Relaxed structures from a DFT study of O on C's site at the Si core of the 30° Shockley partial in SiC (F-43m)

They can include metastable forms and reference structures, such as a clean host or a free molecule. Learned potentials proposed many of the starting structures, and made any amorphous part.

The defect in the dipole's cell (C287OSi288, charge +1, net moment 1 μB), relaxed in r2SCAN:
576
Lattice="16.4965 -15.1155 0.7512 15.6266 15.1155 -0.6638 0 0 12.3218" pbc="T T T"
C 9.606 7.229 -0.278
Si 20.342 5.345 -0.165
C 20.323 7.223 -0.171
Si 11.401 7.853 -0.196
Si 22.092 7.858 -0.224
C 11.415 9.757 -0.182
C 16.857 2.197 -0.056
Si 13.273 2.825 -0.093
Si 18.62 2.83 -0.079
C 13.223 4.712 -0.146
C 18.575 4.713 -0.124
Si 15.004 5.337 -0.125
C 14.985 7.225 -0.137
Si 16.767 7.85 -0.13
C 16.769 9.737 -0.106
Si 13.215 10.372 -0.113
Si 18.548 10.361 -0.123
C 18.565 12.246 -0.071
Si 11.668 0.3 0.041
Si 16.94 0.311 0.031
C 13.254 12.269 -0.04
Si 15.059 12.9 -0.02
C 9.974 -0.363 0.116
Si 9.988 -2.252 0.231
Si 20.637 -2.191 0.176
C 22.511 -5.344 0.311
C 24.296 -2.79 0.313
Si 8.252 -4.815 0.37
Si 24.298 -4.711 0.375
C 8.272 -2.995 0.363
C 6.463 -5.394 0.456
Si 26.091 -2.267 0.53
Si 4.704 -2.235 0.549
O 26.07 -0.495 0.461
C 4.731 -0.339 0.66
Si 3.045 0.318 0.747
C 31.656 -0.317 0.85
Si 29.904 0.334 0.909
C 3.235 2.209 0.918
Si 5.058 2.819 0.976
C 5.098 4.712 1.059
Si 26.54 2.898 1.168
C 26.554 4.763 1.179
Si 6.904 5.316 1.188
Si 8.706 7.869 1.236
C 7.367 -0.502 1.261
C 8.785 2.145 1.317
C 24.789 2.304 1.252
C 10.525 4.702 1.325
Si 22.998 5.383 1.289
C 22.987 7.25 1.299
Si 10.566 2.809 1.383
Si 21.277 2.844 1.402
C 15.904 4.711 1.424
C 21.241 4.725 1.367
Si 12.313 5.335 1.377
Si 17.678 5.339 1.415
C 12.302 7.23 1.357
C 17.658 7.223 1.405
Si 19.433 7.849 1.379
Si 14.091 7.853 1.399
C 14.101 9.746 1.425
C 19.43 9.73 1.399
Si 15.891 10.37 1.443
C 23.175 -0.31 1.494
C 14.182 2.196 1.471
C 19.523 2.203 1.465
Si 15.953 2.826 1.471
C 15.926 12.262 1.505
Si 17.717 12.894 1.496
C 12.526 -0.324 1.619
C 17.855 -0.317 1.583
Si 9 0.268 1.572
Si 14.281 0.311 1.582
Si 19.612 0.319 1.55
C 14.394 -12.893 1.712
Si 16.187 -12.267 1.68
C 16.231 -10.379 1.738
Si 18.02 -9.753 1.746
Si 16.222 -4.717 1.739
C 16.177 -2.832 1.688
Si 12.61 -2.209 1.707
Si 17.946 -2.202 1.682
Si 24.833 0.51 1.656
Si 12.696 -9.729 1.788
C 12.693 -7.853 1.802
C 18.032 -7.863 1.767
Si 14.467 -7.227 1.77
Si 19.82 -7.239 1.8
C 14.448 -5.345 1.755
C 19.812 -5.346 1.78
Si 10.888 -4.733 1.819
Si 21.598 -4.716 1.826
C 10.855 -2.852 1.782
C 21.566 -2.822 1.759
Si 7.358 -2.304 1.843
Si 23.342 -2.171 1.787
C 23.414 -7.886 1.916
Si 9.137 -7.247 1.901
C 9.125 -5.38 1.912
C 25.212 -5.327 1.954
Si 5.576 -4.765 2.01
C 5.588 -2.893 2.038
Si 27.007 -4.705 2.084
C 27.018 -2.751 2.125
Si 5.796 0.273 2.115
Si 28.854 -2.186 2.245
C 2.18 -0.325 2.278
Si 0.436 0.32 2.328
C 28.96 -0.287 2.413
C 5.988 2.153 2.506
Si 27.292 0.483 2.723
C 27.402 2.324 2.72
Si 25.666 5.39 2.743
Si 7.817 2.743 2.78
Si 23.898 2.931 2.83
C 7.813 4.664 2.765
C 23.888 4.784 2.813
Si 9.606 5.319 2.837
C 9.606 7.231 2.801
C 22.174 2.22 2.942
C 13.219 4.709 2.934
Si 20.344 5.348 2.913
C 14.986 7.226 2.942
C 20.325 7.228 2.908
Si 11.398 7.864 2.877
Si 16.769 7.852 2.949
Si 22.096 7.866 2.853
C 11.408 9.777 2.887
Si 22.25 0.333 3.042
C 11.483 2.184 2.965
C 16.86 2.198 3.022
Si 13.266 2.82 2.988
Si 18.622 2.831 2.998
C 18.577 4.715 2.954
Si 15.003 5.336 2.955
C 16.775 9.741 2.972
Si 13.21 10.384 2.96
Si 18.558 10.366 2.956
C 13.24 12.282 3.026
C 18.597 12.258 3.006
C 15.196 -0.319 3.126
C 20.51 -0.312 3.113
Si 11.585 0.302 3.133
Si 16.949 0.313 3.107
Si 15.049 12.902 3.056
C 17.057 -12.901 3.208
Si 18.857 -12.274 3.216
C 13.513 -2.838 3.246
C 18.86 -2.83 3.247
Si 15.274 -2.204 3.216
C 9.791 -0.343 3.216
Si 13.557 -12.222 3.281
C 18.906 -10.383 3.287
C 13.579 -10.349 3.316
Si 20.703 -9.764 3.34
Si 15.357 -9.733 3.289
C 15.36 -7.851 3.307
Si 17.14 -7.228 3.304
C 11.787 -5.355 3.344
C 17.124 -5.342 3.288
Si 13.554 -4.719 3.296
Si 18.904 -4.718 3.303
Si 9.944 -2.219 3.315
Si 20.634 -2.196 3.261
C 10.034 -7.865 3.415
C 20.722 -7.865 3.354
Si 11.804 -7.23 3.355
Si 22.516 -7.241 3.429
C 22.522 -5.329 3.394
C 24.332 -2.746 3.409
C 6.456 -5.376 3.535
Si 8.218 -4.735 3.455
Si 24.316 -4.681 3.464
C 8.179 -2.818 3.454
Si 4.766 -2.244 3.624
Si 26.169 -2.166 3.725
C 4.943 -0.35 3.715
Si 3.144 0.304 3.807
C 31.64 -0.318 3.926
Si 29.9 0.337 4.001
Si 24.784 0.525 4.036
C 3.259 2.198 3.991
Si 5.073 2.809 4.049
C 5.104 4.708 4.132
C 26.419 -0.308 4.155
Si 26.537 2.949 4.276
C 26.549 4.8 4.277
Si 6.906 5.316 4.265
Si 8.707 7.87 4.316
C 8.751 2.126 4.416
C 24.789 2.345 4.354
C 10.517 4.693 4.407
C 21.238 4.727 4.445
Si 22.996 5.387 4.375
C 12.298 7.23 4.431
C 22.986 7.252 4.376
C 14.184 2.196 4.547
C 19.517 2.204 4.543
Si 10.552 2.795 4.47
Si 15.954 2.826 4.55
Si 21.27 2.846 4.485
C 15.905 4.711 4.503
Si 12.309 5.332 4.454
Si 17.679 5.339 4.494
C 17.657 7.222 4.485
Si 19.432 7.848 4.46
Si 14.09 7.853 4.476
C 14.1 9.748 4.497
C 19.427 9.727 4.482
Si 15.89 10.37 4.519
C 23.202 -0.274 4.611
Si 14.286 0.31 4.643
Si 19.597 0.32 4.637
C 15.927 12.262 4.576
Si 17.719 12.895 4.565
C 12.534 -0.327 4.666
C 17.845 -0.317 4.664
C 14.402 -12.889 4.793
Si 16.189 -12.262 4.763
C 16.233 -10.374 4.819
Si 18.02 -9.748 4.828
C 18.034 -7.858 4.848
C 14.448 -5.341 4.838
Si 16.222 -4.715 4.821
C 10.856 -2.856 4.837
C 16.175 -2.831 4.77
C 21.575 -2.81 4.841
Si 12.61 -2.211 4.774
Si 17.942 -2.202 4.764
Si 8.928 0.261 4.823
Si 12.698 -9.716 4.876
C 12.694 -7.843 4.888
Si 14.469 -7.222 4.853
Si 19.823 -7.235 4.882
C 19.816 -5.341 4.86
Si 10.889 -4.735 4.886
Si 21.603 -4.707 4.907
Si 23.36 -2.146 4.876
C 23.416 -7.887 4.995
Si 9.137 -7.246 4.964
C 9.126 -5.382 4.958
C 25.218 -5.331 5.038
Si 5.573 -4.77 5.102
Si 7.335 -2.297 5.104
Si 27.02 -4.725 5.184
C 5.575 -2.903 5.151
C 27.06 -2.831 5.261
Si 28.876 -2.204 5.344
C 2.197 -0.324 5.32
Si 0.449 0.319 5.385
Si 5.718 0.289 5.369
C 29.012 -0.307 5.532
C 5.954 2.176 5.605
C 7.338 -0.491 5.683
Si 27.267 0.348 5.668
C 27.383 2.242 5.764
C 7.807 4.671 5.847
Si 25.653 5.407 5.831
Si 7.797 2.757 5.871
Si 23.891 2.915 5.906
C 23.882 4.782 5.897
Si 9.604 5.319 5.919
C 9.607 7.227 5.882
Si 22.093 7.858 5.935
C 11.5 2.185 6.043
C 22.162 2.226 6.02
C 13.223 4.712 6.012
C 18.575 4.713 6.035
Si 15.004 5.338 6.034
Si 20.342 5.346 5.995
C 14.985 7.226 6.021
C 20.323 7.224 5.989
Si 11.403 7.851 5.961
Si 16.766 7.85 6.029
C 11.422 9.747 5.976
Si 13.218 10.369 6.043
Si 18.547 10.361 6.036
Si 22.251 0.345 6.111
C 16.856 2.197 6.104
Si 13.273 2.825 6.066
Si 18.619 2.83 6.08
C 16.768 9.738 6.052
C 18.564 12.247 6.088
C 13.267 12.262 6.113
Si 15.068 12.898 6.139
C 15.178 -0.318 6.209
C 20.503 -0.305 6.182
Si 11.668 0.3 6.201
Si 16.939 0.312 6.189
C 17.065 -12.902 6.283
Si 18.863 -12.275 6.292
C 13.502 -2.833 6.327
C 18.858 -2.83 6.326
Si 15.266 -2.203 6.296
Si 20.63 -2.189 6.337
C 9.974 -0.363 6.277
Si 13.534 -12.252 6.356
C 13.571 -10.368 6.397
C 18.908 -10.384 6.362
Si 20.705 -9.768 6.416
Si 15.351 -9.742 6.37
C 15.358 -7.857 6.387
C 20.722 -7.869 6.434
Si 11.799 -7.222 6.439
Si 17.139 -7.231 6.385
C 11.777 -5.346 6.427
C 17.123 -5.345 6.369
Si 13.548 -4.716 6.377
Si 18.903 -4.718 6.383
Si 9.988 -2.252 6.392
C 10.022 -7.842 6.502
Si 22.516 -7.245 6.508
C 22.52 -5.334 6.475
Si 8.253 -4.815 6.531
Si 24.313 -4.687 6.542
C 8.273 -2.995 6.524
C 24.322 -2.761 6.487
C 6.463 -5.394 6.615
Si 4.704 -2.236 6.709
Si 26.147 -2.176 6.797
C 4.731 -0.339 6.82
Si 3.045 0.318 6.907
C 31.688 -0.321 7.007
C 26.3 -0.287 7.135
Si 29.943 0.321 7.064
C 3.235 2.209 7.079
Si 5.058 2.818 7.138
C 5.098 4.712 7.22
Si 26.523 2.907 7.32
C 26.545 4.773 7.345
Si 6.903 5.315 7.349
C 7.366 -0.503 7.422
C 24.754 2.351 7.423
Si 8.707 7.865 7.395
C 8.784 2.144 7.478
Si 10.565 2.807 7.543
C 10.525 4.699 7.485
C 21.237 4.728 7.529
Si 12.313 5.331 7.536
Si 22.994 5.39 7.455
C 12.304 7.222 7.515
C 22.984 7.256 7.461
Si 19.433 7.849 7.54
C 14.182 2.196 7.631
C 19.518 2.204 7.627
Si 15.953 2.826 7.632
Si 21.27 2.846 7.566
C 15.904 4.712 7.584
Si 17.679 5.339 7.576
C 17.657 7.223 7.566
Si 14.092 7.849 7.559
C 14.104 9.741 7.584
C 19.429 9.73 7.56
Si 15.891 10.367 7.604
C 17.847 -0.318 7.744
C 23.088 -0.312 7.651
Si 9 0.268 7.732
Si 14.282 0.311 7.743
Si 19.599 0.32 7.712
C 15.93 12.259 7.667
Si 17.719 12.893 7.658
Si 16.19 -12.268 7.841
C 16.173 -2.833 7.848
Si 17.941 -2.203 7.843
C 12.527 -0.324 7.78
Si 24.723 0.532 7.75
C 14.406 -12.899 7.867
C 16.233 -10.38 7.898
Si 18.02 -9.754 7.907
C 18.032 -7.864 7.928
Si 14.466 -7.227 7.931
C 14.447 -5.345 7.916
C 19.81 -5.348 7.94
Si 16.22 -4.718 7.9
C 10.855 -2.851 7.944
C 21.556 -2.825 7.92
Si 12.61 -2.208 7.868
Si 23.329 -2.163 7.936
Si 12.692 -9.729 7.951
C 12.692 -7.852 7.965
Si 19.82 -7.24 7.961
Si 10.888 -4.731 7.982
Si 21.595 -4.716 7.985
Si 7.357 -2.304 8.004
C 23.414 -7.889 8.077
Si 9.135 -7.242 8.068
C 9.124 -5.377 8.076
C 25.219 -5.336 8.116
Si 5.575 -4.766 8.171
C 5.587 -2.894 8.199
Si 27.025 -4.737 8.254
C 27.068 -2.844 8.321
Si 5.795 0.272 8.277
Si 28.884 -2.221 8.411
C 2.186 -0.327 8.442
Si 0.443 0.315 8.493
C 29.033 -0.325 8.573
Si 27.306 0.327 8.644
C 5.987 2.151 8.668
C 27.381 2.225 8.823
Si 7.816 2.741 8.941
C 7.812 4.66 8.926
Si 25.662 5.386 8.906
Si 23.889 2.948 8.99
C 23.879 4.798 8.984
Si 9.606 5.314 8.998
C 9.607 7.222 8.962
Si 11.403 7.844 9.041
Si 22.095 7.866 9.018
C 11.483 2.183 9.126
C 22.166 2.221 9.105
Si 13.266 2.819 9.15
C 13.219 4.707 9.096
C 18.576 4.714 9.117
Si 15.002 5.335 9.117
Si 20.344 5.349 9.077
C 14.986 7.225 9.104
C 20.324 7.229 9.071
Si 16.768 7.851 9.111
C 11.42 9.74 9.055
C 16.775 9.74 9.135
Si 13.215 10.364 9.125
Si 18.557 10.365 9.118
Si 22.222 0.329 9.201
C 16.86 2.198 9.185
Si 18.621 2.831 9.162
C 13.255 12.258 9.197
C 18.597 12.257 9.169
Si 15.056 12.893 9.222
C 15.195 -0.32 9.289
C 20.488 -0.313 9.28
Si 11.585 0.302 9.294
Si 16.949 0.312 9.271
C 17.058 -12.905 9.371
Si 13.532 -12.261 9.424
Si 18.856 -12.276 9.379
C 18.904 -10.385 9.448
Si 15.349 -9.747 9.447
C 17.12 -5.347 9.449
C 13.512 -2.839 9.407
C 18.853 -2.834 9.407
Si 15.273 -2.205 9.377
Si 20.624 -2.198 9.419
C 9.791 -0.343 9.378
C 13.569 -10.375 9.474
Si 20.701 -9.766 9.501
C 15.355 -7.86 9.467
C 20.72 -7.868 9.515
Si 11.803 -7.233 9.518
Si 17.136 -7.234 9.464
C 11.786 -5.357 9.506
Si 13.553 -4.721 9.457
Si 18.9 -4.721 9.463
Si 9.943 -2.218 9.477
C 10.033 -7.867 9.581
Si 22.514 -7.245 9.588
C 22.519 -5.335 9.553
Si 8.217 -4.734 9.619
Si 24.313 -4.69 9.615
C 8.178 -2.817 9.616
C 24.328 -2.758 9.556
C 6.455 -5.375 9.698
Si 4.766 -2.245 9.786
Si 26.171 -2.202 9.841
C 4.943 -0.351 9.878
Si 3.143 0.302 9.972
C 26.423 -0.332 10.147
C 31.646 -0.325 10.097
Si 29.903 0.314 10.145
Si 24.769 0.52 10.101
C 3.258 2.196 10.153
Si 5.072 2.807 10.211
C 5.102 4.705 10.293
Si 26.533 2.892 10.398
C 26.555 4.759 10.427
Si 6.904 5.312 10.426
C 24.783 2.33 10.505
Si 22.996 5.387 10.542
C 22.985 7.253 10.542
Si 8.704 7.861 10.473
C 8.75 2.125 10.578
Si 10.552 2.794 10.631
Si 21.273 2.844 10.65
C 10.517 4.691 10.569
C 21.238 4.726 10.611
Si 12.31 5.328 10.619
C 12.3 7.223 10.599
C 17.657 7.222 10.647
Si 14.09 7.849 10.641
Si 19.431 7.848 10.622
C 19.427 9.727 10.644
C 14.184 2.196 10.71
C 19.519 2.203 10.71
Si 15.954 2.825 10.712
C 15.905 4.711 10.665
Si 17.678 5.338 10.656
C 14.101 9.742 10.666
Si 15.891 10.368 10.684
C 15.928 12.26 10.744
Si 17.719 12.894 10.73
C 12.534 -0.327 10.828
C 17.847 -0.318 10.832
C 23.205 -0.283 10.753
Si 14.285 0.309 10.805
Si 19.6 0.319 10.806
C 14.388 -12.909 10.949
Si 16.179 -12.271 10.922
C 16.174 -2.834 10.932
Si 12.61 -2.212 10.935
Si 17.942 -2.203 10.926
C 16.226 -10.382 10.979
Si 18.015 -9.753 10.988
Si 12.695 -9.735 11.03
C 12.692 -7.857 11.047
C 18.03 -7.863 11.008
Si 14.466 -7.23 11.012
Si 19.819 -7.239 11.042
C 14.446 -5.347 10.999
C 19.812 -5.345 11.02
Si 10.888 -4.736 11.047
Si 16.22 -4.719 10.982
C 10.856 -2.857 10.999
C 21.569 -2.816 10.996
Si 23.349 -2.152 11.012
Si 8.928 0.261 10.985
Si 9.136 -7.249 11.126
C 9.125 -5.383 11.12
Si 21.598 -4.712 11.063
C 23.413 -7.892 11.155
C 25.212 -5.342 11.194
Si 5.572 -4.77 11.264
Si 27.019 -4.754 11.33
C 5.575 -2.903 11.313
Si 7.335 -2.297 11.266
C 27.055 -2.859 11.391
Si 28.876 -2.231 11.498
C 2.192 -0.324 11.487
Si 5.718 0.289 11.53
Si 0.44 0.316 11.551
C 28.979 -0.335 11.689
Si 27.25 0.297 11.663
C 7.338 -0.49 11.845
C 5.955 2.176 11.766
C 27.358 2.17 11.927
Si 7.797 2.757 12.033
C 7.806 4.671 12.008
Si 25.66 5.387 11.983
Si 23.907 2.893 12.059
C 23.89 4.765 12.06
Si 9.604 5.319 12.08
C 11.5 2.186 12.205
C 22.175 2.22 12.184
Si 22.289 0.34 12.271
C 17.058 -12.905 12.445
C 15.179 -0.319 12.372
C 20.53 -0.306 12.351
Si 13.524 -12.278 12.513
Si 18.859 -12.277 12.453
C 18.905 -10.386 12.522
Si 15.346 -9.752 12.529
C 15.353 -7.864 12.548
Si 17.136 -7.235 12.545
C 17.122 -5.347 12.53
Si 13.548 -4.718 12.538
Si 18.903 -4.719 12.544
C 13.502 -2.835 12.488
C 18.862 -2.83 12.487
Si 15.267 -2.204 12.458
C 13.56 -10.388 12.555
Si 20.702 -9.771 12.577
C 20.719 -7.873 12.594
Si 11.799 -7.229 12.597
C 11.777 -5.35 12.587
C 10.025 -7.856 12.658
Si 22.511 -7.252 12.668
